Relaxed structures: Fm-3m Ag(100) on 4H SiC(10-10)

11 cells of Ag(100) on 3 of SiC(10-10), with [012] along [1-210]; the film is strained by +2.2% and −1.0% in the plane and −0.8% along its normal. The learned potential PET-MAD placed the film on the substrate, for up to three pairs of terminations. DFT then relaxed up to 6 Å on each side of the interface, with the rest of the substrate held and the rest of the film rigid, and the same atoms of each slab alone.

The strained slab of Fm-3m Ag(100) alone (Ag66), relaxed in r2SCAN+rVV10:
66
Lattice="-9.2219 0 0 -3.074 -10.0628 0 0 0 24" pbc="T T F"
Ag -9.032 -9.397 6.969
Ag -6.238 -8.482 6.969
Ag -3.443 -7.568 6.969
Ag -9.87 -6.653 6.969
Ag -7.076 -5.738 6.969
Ag -4.282 -4.823 6.969
Ag -1.487 -3.908 6.969
Ag -7.914 -2.994 6.969
Ag -5.12 -2.079 6.969
Ag -2.325 -1.164 6.969
Ag -8.753 -0.249 6.969
Ag -4.42 -9.398 8.958
Ag -10.847 -8.483 8.958
Ag -8.052 -7.569 8.958
Ag -5.258 -6.654 8.958
Ag -2.463 -5.739 8.958
Ag -8.891 -4.824 8.958
Ag -6.096 -3.909 8.958
Ag -3.302 -2.995 8.958
Ag -9.729 -2.08 8.958
Ag -6.935 -1.165 8.958
Ag -4.14 -0.25 8.958
Ag -9.03 -9.399 10.989
Ag -6.235 -8.484 10.989
Ag -3.441 -7.569 10.989
Ag -9.868 -6.655 10.989
Ag -7.073 -5.74 10.989
Ag -4.279 -4.825 10.989
Ag -1.484 -3.91 10.989
Ag -7.912 -2.995 10.989
Ag -5.117 -2.081 10.989
Ag -2.323 -1.166 10.989
Ag -8.75 -0.251 10.989
Ag -4.418 -9.399 13.011
Ag -10.845 -8.484 13.011
Ag -8.051 -7.569 13.011
Ag -5.256 -6.654 13.011
Ag -2.462 -5.74 13.011
Ag -8.889 -4.825 13.011
Ag -6.095 -3.91 13.011
Ag -3.3 -2.995 13.011
Ag -9.727 -2.08 13.011
Ag -6.933 -1.166 13.011
Ag -4.138 -0.251 13.011
Ag -9.032 -9.401 15.042
Ag -6.237 -8.486 15.042
Ag -3.443 -7.572 15.042
Ag -9.87 -6.657 15.042
Ag -7.075 -5.742 15.042
Ag -4.281 -4.827 15.042
Ag -1.486 -3.912 15.042
Ag -7.914 -2.998 15.042
Ag -5.119 -2.083 15.042
Ag -2.325 -1.168 15.042
Ag -8.752 -0.253 15.042
Ag -4.422 -9.399 17.031
Ag -10.85 -8.485 17.031
Ag -8.055 -7.57 17.031
Ag -5.261 -6.655 17.031
Ag -2.466 -5.74 17.031
Ag -8.894 -4.825 17.031
Ag -6.099 -3.911 17.031
Ag -3.305 -2.996 17.031
Ag -9.732 -2.081 17.031
Ag -6.938 -1.166 17.031
Ag -4.143 -0.252 17.031
